Relaxed point defects in MgMoO4 (C2/m)

Each is one defect in a periodic cell, named by the atoms that it adds and removes. Nearby atoms may have rearranged, and its site needn't be the most stable one. Unless it was free, the lattice is the bulk crystal's, which may come from another functional.

One O vacancy (Mg16Mo16O63, charge +2), loosely relaxed in r2SCAN:
95
Lattice="-8.2764 0 -6.6545 2.0124 -9.2769 -6.7474 -2.0124 -9.2769 6.7474" pbc="T T T"
O -6.578 -10.573 -11.374
O -6.37 -7.648 -11.228
Mg -4.879 -9.28 -10.974
Mo -7.258 -11.564 -10.013
O -5.976 -12.518 -9.348
O -5.532 -9.449 -9.062
Mo -5.301 -9.29 -7.326
O -4.484 -13.904 -6.96
O 0.618 -9.257 -7.029
O -4.537 -7.765 -7.005
O -4.486 -4.596 -6.979
O -4.326 -10.631 -6.807
Mg -8.184 -16.811 -6.708
Mg -3.132 -12.295 -6.706
O -1.909 -7.992 -6.687
Mg -3.186 -6.273 -6.748
Mg -8.247 -1.684 -6.651
Mg -8.265 -10.946 -6.621
Mg -8.228 -7.578 -6.58
O -6.945 -6.012 -6.573
O -6.895 -12.418 -6.531
O -6.946 -15.288 -6.449
O -1.702 -10.811 -6.392
O -6.896 -9.3 -6.395
O -6.907 -3.128 -6.378
Mo -0.948 -9.301 -6.162
Mo -6.071 -13.855 -6.028
Mo -6.077 -4.609 -6.033
O -3.321 -15.328 -4.66
O -3.29 -12.529 -4.668
O -3.311 -6.093 -4.701
O -3.341 -3.185 -4.653
O -8.39 -7.863 -4.582
O -8.433 -10.814 -4.531
Mg -1.756 -13.94 -4.3
O -5.887 -13.807 -4.272
O -0.703 -8.933 -4.303
O -5.887 -4.728 -4.296
Mg -1.899 -4.586 -4.327
Mg -6.924 -9.304 -4.225
O -0.412 -6.02 -4.155
O -0.207 -12.568 -4.058
O -5.464 -10.717 -4.122
O -5.368 -17.214 -4.033
O -5.252 -8.051 -3.999
O -5.374 -1.323 -4.016
Mo 0.376 -7.467 -3.722
Mo -4.18 -11.619 -3.398
Mo -4.127 -16.226 -3.329
Mo -9.259 -6.964 -3.275
Mo -4.079 -6.974 -3.317
Mo -4.133 -2.293 -3.298
O -2.977 -10.554 -2.74
O -2.882 -17.197 -2.607
O -8.169 -12.933 -2.583
O -2.746 -7.863 -2.601
O -8.061 -5.951 -2.538
O -2.897 -1.318 -2.548
O -2.397 -4.664 -2.373
Mg -6.481 -4.649 -2.362
O -2.343 -13.983 -2.344
Mg -6.346 -13.779 -2.32
O -7.496 -9.239 -2.285
Mg -1.502 -9.409 -2.243
O 0.117 -10.644 -2.073
O -4.999 -15.308 -2.026
O -4.907 -12.443 -1.968
O 0.361 -7.707 -2.006
O -4.947 -6.085 -2.017
O -4.964 -3.215 -1.995
Mo -2.168 -13.95 -0.6
Mo -2.159 -4.66 -0.629
Mo -7.33 -9.246 -0.542
O -1.29 -12.511 -0.183
O -1.335 -9.25 -0.228
O -1.32 -6.112 -0.19
O -1.29 -3.217 -0.198
O -1.37 -15.426 -0.102
O -6.474 -10.69 -0.108
O -6.477 -7.808 -0.099
Mg -5.138 -6.293 0.041
Mg -5.127 -12.195 0.063
O -3.786 -10.692 0.227
O -3.817 -7.819 0.22
O -3.784 -13.916 0.283
O -3.754 -4.645 0.296
O -8.957 -9.225 0.381
Mo -2.954 -9.243 0.686
O -2.74 -9.237 2.42
O -2.32 -12.606 2.628
O -2.215 -5.996 2.638
Mo -1.019 -11.755 3.39
Mg -3.329 -9.275 4.308
O -1.777 -10.773 4.698
O -1.823 -7.867 4.704

One O vacancy (Mg16Mo16O63, charge +1, atomic moments summing to 0.8 μB), loosely relaxed in r2SCAN:
95
Lattice="-8.2764 0 -6.6545 2.0124 -9.2769 -6.7474 -2.0124 -9.2769 6.7474" pbc="T T T"
O -6.569 -10.585 -11.364
O -6.295 -7.706 -11.279
Mg -4.889 -9.264 -10.986
Mo -7.255 -11.581 -10.007
O -5.961 -12.523 -9.339
O -5.504 -9.461 -9.061
Mo -5.286 -9.295 -7.329
O 0.666 -9.233 -7.038
O -4.525 -7.764 -7.014
O -4.484 -4.595 -6.983
O -4.468 -13.882 -6.946
O -4.301 -10.629 -6.804
Mg -8.184 -16.845 -6.688
Mg -3.071 -12.246 -6.683
Mg -8.228 -7.598 -6.692
Mg -3.173 -6.278 -6.732
Mg -8.269 -10.953 -6.626
O -1.87 -7.892 -6.604
O -6.947 -6.012 -6.601
Mg -8.266 -1.659 -6.647
O -6.912 -15.306 -6.487
O -6.903 -12.432 -6.507
O -1.635 -10.762 -6.362
O -6.887 -9.314 -6.408
O -6.91 -3.124 -6.415
Mo -0.907 -9.22 -6.099
Mo -6.087 -4.605 -6.055
Mo -6.062 -13.869 -6.031
O -3.308 -15.322 -4.659
O -3.345 -6.075 -4.692
O -3.341 -3.198 -4.656
O -3.261 -12.499 -4.644
O -8.401 -7.865 -4.632
O -8.426 -10.817 -4.534
O -5.886 -13.852 -4.274
Mg -1.745 -13.935 -4.297
Mg -6.927 -9.3 -4.253
O -5.908 -4.698 -4.313
Mg -1.891 -4.61 -4.324
O -0.812 -9.056 -4.212
O -0.448 -6.029 -4.203
O -0.187 -12.603 -4.058
O -5.408 -10.673 -4.089
O -5.341 -17.223 -4.028
O -5.332 -8.001 -4.029
O -5.376 -1.327 -4.03
Mo 0.37 -7.501 -3.874
Mo -4.127 -11.582 -3.359
Mo -4.116 -16.217 -3.324
Mo -9.286 -11.759 -3.265
Mo -9.247 -6.972 -3.305
Mo -4.14 -6.956 -3.325
Mo -4.129 -2.289 -3.309
O -2.929 -10.547 -2.658
O -2.872 -17.18 -2.591
O -8.145 -12.923 -2.583
O -2.87 -7.879 -2.578
O -8.039 -5.953 -2.589
O -2.884 -1.307 -2.591
Mg -6.477 -4.629 -2.359
O -2.402 -4.647 -2.372
O -2.344 -13.965 -2.347
Mg -6.331 -13.776 -2.326
Mg -1.421 -9.317 -2.257
O -7.482 -9.248 -2.306
O 0.163 -7.872 -2.105
O -4.993 -15.305 -2.02
O -4.895 -12.439 -1.967
O 0.135 -10.711 -2.043
O -4.986 -6.055 -2.01
O -4.946 -3.197 -1.986
Mo -2.163 -13.943 -0.601
Mo -7.31 -9.257 -0.563
Mo -2.154 -4.66 -0.631
O -1.304 -12.499 -0.168
O -1.344 -9.282 -0.205
O -1.323 -6.119 -0.203
O -1.271 -3.229 -0.199
O -1.324 -15.397 -0.132
O -6.454 -10.703 -0.131
O -6.462 -7.815 -0.11
Mg -5.132 -6.287 0.041
Mg -5.117 -12.21 0.067
O -3.81 -7.817 0.231
O -3.782 -13.921 0.283
O -3.798 -10.698 0.269
O -3.746 -4.637 0.303
O -8.921 -9.257 0.362
Mo -2.954 -9.247 0.702
O -2.742 -9.226 2.439
O -2.312 -12.612 2.635
O -2.225 -6.012 2.631
Mg -3.323 -9.26 4.344
O -1.768 -10.779 4.694
O -1.78 -7.869 4.697

One O vacancy (Mg16Mo16O63), loosely relaxed in r2SCAN:
95
Lattice="-8.2764 0 -6.6545 2.0124 -9.2769 -6.7474 -2.0124 -9.2769 6.7474" pbc="T T T"
O -6.405 -10.68 -11.302
O -6.405 -7.875 -11.302
Mg -4.895 -9.276 -10.994
Mo -7.272 -11.613 -10.017
Mo -7.271 -6.942 -10.016
O -6.059 -12.635 -9.319
O -6.058 -5.921 -9.317
Mo -5.356 -9.279 -7.356
O -4.461 -10.756 -7.222
O -4.459 -7.801 -7.212
O -4.503 -13.926 -6.955
O 0.627 -9.277 -6.97
O -4.503 -4.629 -6.955
Mg -3.152 -12.249 -6.728
Mg -3.151 -6.304 -6.726
Mg -8.281 -16.899 -6.631
Mg -8.27 -10.936 -6.635
Mg -8.272 -7.618 -6.635
Mg -8.281 -1.656 -6.63
O -6.961 -15.366 -6.455
O -6.953 -12.477 -6.469
O -1.845 -10.719 -6.476
O -1.843 -7.833 -6.475
O -6.953 -6.079 -6.469
O -6.961 -3.189 -6.456
O -6.944 -9.276 -6.392
Mo -0.978 -9.277 -6.058
Mo -6.1 -13.92 -6.03
Mo -6.1 -4.634 -6.03
O -3.312 -15.345 -4.654
O -3.327 -12.502 -4.676
O -3.326 -6.052 -4.675
O -3.313 -3.209 -4.655
O -8.47 -10.694 -4.596
O -8.471 -7.861 -4.596
O -5.903 -13.908 -4.285
Mg -1.788 -13.911 -4.314
Mg -6.921 -9.277 -4.281
O -0.743 -9.278 -4.318
O -5.903 -4.647 -4.286
Mg -1.788 -4.642 -4.314
O -0.255 -12.546 -4.105
O -5.371 -10.617 -4.066
O -5.371 -7.937 -4.065
O -0.254 -6.008 -4.105
O -5.394 -17.215 -3.991
O -5.394 -1.338 -3.992
Mo -4.131 -16.228 -3.311
Mo -9.286 -11.589 -3.262
Mo -4.136 -11.596 -3.34
Mo -9.286 -6.965 -3.261
Mo -4.135 -6.959 -3.339
Mo -4.132 -2.326 -3.312
O -2.895 -17.209 -2.584
O -2.887 -10.618 -2.63
O -2.887 -7.937 -2.629
O -2.894 -1.347 -2.585
O -8.032 -12.549 -2.541
O -8.031 -6.007 -2.541
O -2.36 -13.907 -2.367
Mg -1.341 -9.278 -2.384
O -2.361 -4.646 -2.367
Mg -6.488 -13.893 -2.346
O -7.504 -9.277 -2.319
Mg -6.488 -4.661 -2.346
O -4.929 -15.283 -2.007
O -4.965 -12.478 -2.002
O 0.211 -10.694 -2.028
O 0.21 -7.86 -2.028
O -4.964 -6.076 -2.001
O -4.929 -3.272 -2.008
Mo -2.174 -13.913 -0.619
Mo -7.325 -9.277 -0.572
Mo -2.175 -4.64 -0.62
O -1.374 -9.277 -0.251
O -1.328 -15.362 -0.169
O -1.319 -12.471 -0.174
O -1.319 -6.082 -0.175
O -1.328 -3.192 -0.169
O -6.473 -10.718 -0.118
O -6.472 -7.837 -0.118
Mg -5.144 -12.249 0.046
Mg -5.144 -6.305 0.046
O -3.822 -10.72 0.229
O -3.822 -7.835 0.228
O -3.774 -13.907 0.295
O -3.775 -4.647 0.295
O -8.925 -9.277 0.353
Mo -2.969 -9.278 0.675
O -2.781 -9.277 2.422
O -2.239 -12.592 2.682
O -2.238 -5.961 2.682
Mg -3.364 -9.278 4.371
O -1.839 -10.689 4.72
O -1.84 -7.865 4.72

One O vacancy (Mg16Mo16O63, charge -2), loosely relaxed in r2SCAN:
95
Lattice="-8.2764 0 -6.6545 2.0124 -9.2769 -6.7474 -2.0124 -9.2769 6.7474" pbc="T T T"
O -6.394 -10.681 -11.31
O -6.394 -7.876 -11.309
Mg -4.906 -9.276 -10.936
O -6.06 -12.618 -9.303
O -6.057 -5.938 -9.301
Mo -5.318 -9.278 -7.362
O -4.462 -10.793 -7.226
O -4.463 -7.761 -7.223
O -4.502 -13.924 -6.96
O 0.632 -9.274 -6.974
O -4.503 -4.627 -6.958
Mg -3.15 -12.248 -6.73
Mg -3.152 -6.307 -6.731
Mg -8.273 -16.901 -6.618
Mg -8.256 -10.923 -6.648
Mg -8.258 -7.632 -6.648
Mg -8.274 -1.654 -6.619
O -6.95 -12.472 -6.459
O -1.832 -10.729 -6.478
O -1.837 -7.829 -6.478
O -6.948 -15.379 -6.44
O -6.95 -9.278 -6.421
O -6.948 -6.089 -6.449
O -6.955 -3.182 -6.442
Mo -0.974 -9.278 -6.055
Mo -6.097 -13.92 -6.02
Mo -6.098 -4.636 -6.019
O -3.299 -15.346 -4.663
O -3.319 -12.498 -4.692
O -3.321 -6.059 -4.693
O -3.3 -3.212 -4.664
O -8.464 -10.698 -4.61
O -8.468 -7.86 -4.609
O -5.884 -13.901 -4.269
Mg -1.784 -13.899 -4.32
Mg -6.917 -9.279 -4.309
O -0.737 -9.28 -4.31
Mg -1.783 -4.654 -4.32
O -5.884 -4.646 -4.268
O -0.258 -12.532 -4.146
O -5.39 -10.633 -4.076
O -5.391 -7.92 -4.069
O -0.254 -6.016 -4.143
O -5.406 -17.202 -3.984
O -5.4 -1.349 -3.986
Mo 0.993 -11.602 -3.362
Mo 0.995 -6.952 -3.36
Mo -4.128 -16.218 -3.311
Mo -9.286 -11.577 -3.261
Mo -4.146 -11.611 -3.343
Mo -9.283 -6.975 -3.261
Mo -4.145 -6.944 -3.341
Mo -4.126 -2.336 -3.313
O -2.881 -17.203 -2.587
O -2.897 -10.625 -2.631
O -2.9 -7.936 -2.632
O -2.877 -1.355 -2.59
O -8.024 -12.542 -2.546
O -8.017 -6.016 -2.547
O -2.363 -13.863 -2.377
Mg -1.357 -9.28 -2.381
O -2.368 -4.698 -2.381
Mg -6.495 -13.9 -2.338
O -7.51 -9.277 -2.332
Mg -6.493 -4.65 -2.338
O -4.923 -15.269 -1.999
O -4.986 -12.471 -1.988
O 0.134 -10.725 -2.026
O 0.134 -7.829 -2.027
O -4.982 -6.079 -1.989
O -4.92 -3.281 -2
Mo -2.169 -13.906 -0.624
Mo -7.328 -9.276 -0.577
Mo -2.171 -4.648 -0.627
O -1.388 -9.277 -0.253
O -1.325 -15.37 -0.201
O -1.321 -12.463 -0.154
O -1.32 -6.089 -0.154
O -1.333 -3.177 -0.21
O -6.481 -10.726 -0.122
O -6.484 -7.822 -0.126
Mg -5.147 -12.252 0.045
Mg -5.145 -6.302 0.047
O -3.823 -7.826 0.247
O -3.772 -13.908 0.297
O -3.82 -10.734 0.25
O -3.772 -4.651 0.299
O -8.922 -9.278 0.357
Mo -2.972 -9.279 0.689
O -2.762 -9.277 2.442
O -2.256 -12.58 2.697
O -2.248 -5.967 2.698
Mg -3.36 -9.276 4.379
O -1.836 -10.687 4.736
O -1.835 -7.864 4.735

One O vacancy (Mg16Mo16O63, charge -1, atomic moments summing to 0.9 μB), loosely relaxed in r2SCAN:
95
Lattice="-8.2764 0 -6.6545 2.0124 -9.2769 -6.7474 -2.0124 -9.2769 6.7474" pbc="T T T"
O -6.408 -10.679 -11.318
O -6.408 -7.875 -11.318
Mg -4.922 -9.278 -10.88
Mo -7.273 -11.586 -10.006
Mo -7.273 -6.968 -10.006
O -6.074 -12.629 -9.311
O -6.074 -5.927 -9.31
Mo -5.264 -9.278 -7.369
O -4.515 -10.869 -7.211
O -4.512 -7.689 -7.21
O -4.503 -13.938 -6.953
O 0.629 -9.277 -6.975
O -4.503 -4.617 -6.952
Mg -3.166 -12.242 -6.733
Mg -3.166 -6.313 -6.733
Mg -8.278 -16.903 -6.619
Mg -8.231 -10.904 -6.647
Mg -8.23 -7.653 -6.648
Mg -8.278 -1.653 -6.621
O -6.949 -15.382 -6.452
O -6.975 -12.507 -6.465
O -1.843 -10.72 -6.492
O -1.842 -7.834 -6.49
O -6.974 -6.05 -6.461
O -6.951 -3.175 -6.451
O -6.957 -9.278 -6.406
Mo -0.982 -9.278 -6.063
Mo -6.099 -13.93 -6.024
Mo -6.098 -4.625 -6.023
O -3.325 -12.501 -4.676
O -3.326 -6.055 -4.676
O -3.297 -15.335 -4.648
O -8.478 -10.703 -4.595
O -8.48 -7.854 -4.595
O -3.297 -3.22 -4.649
O -5.903 -13.913 -4.277
Mg -1.775 -13.888 -4.312
Mg -6.914 -9.278 -4.33
O -0.763 -9.278 -4.321
Mg -1.775 -4.667 -4.313
O -5.901 -4.641 -4.276
O -0.242 -12.522 -4.138
O -5.382 -10.627 -4.06
O -5.381 -7.93 -4.055
O -0.243 -6.032 -4.136
O -5.385 -17.212 -3.996
O -5.386 -1.345 -3.997
Mo -4.123 -16.228 -3.312
Mo -9.282 -11.593 -3.256
Mo -4.144 -11.604 -3.339
Mo -9.281 -6.962 -3.255
Mo -4.143 -6.952 -3.337
Mo -4.124 -2.327 -3.313
O -2.88 -17.208 -2.589
O -2.911 -10.612 -2.623
O -2.909 -7.943 -2.623
O -2.881 -1.346 -2.592
O -8.022 -12.55 -2.538
O -8.02 -6.007 -2.539
O -2.343 -13.846 -2.362
Mg -1.357 -9.279 -2.379
O -2.346 -4.71 -2.364
Mg -6.495 -13.914 -2.338
O -7.507 -9.279 -2.328
Mg -6.494 -4.641 -2.338
O -4.907 -15.267 -2.014
O -4.973 -12.483 -1.996
O 0.113 -10.732 -2.033
O 0.115 -7.825 -2.033
O -4.971 -6.072 -1.995
O -4.906 -3.288 -2.014
Mo -2.164 -13.893 -0.613
Mo -7.33 -9.278 -0.577
Mo -2.166 -4.662 -0.614
O -1.313 -15.35 -0.194
O -1.399 -9.278 -0.245
O -1.314 -3.206 -0.198
O -1.317 -12.46 -0.132
O -6.472 -10.718 -0.127
O -6.473 -7.836 -0.129
O -1.317 -6.095 -0.135
Mg -5.146 -12.253 0.05
Mg -5.146 -6.302 0.051
O -3.831 -10.725 0.247
O -3.832 -7.833 0.246
O -3.769 -13.905 0.296
O -3.769 -4.651 0.297
O -8.916 -9.278 0.358
Mo -2.976 -9.279 0.686
O -2.771 -9.279 2.435
O -2.24 -12.604 2.707
O -2.238 -5.95 2.707
Mg -3.357 -9.277 4.376
O -1.831 -10.689 4.729
O -1.83 -7.866 4.728
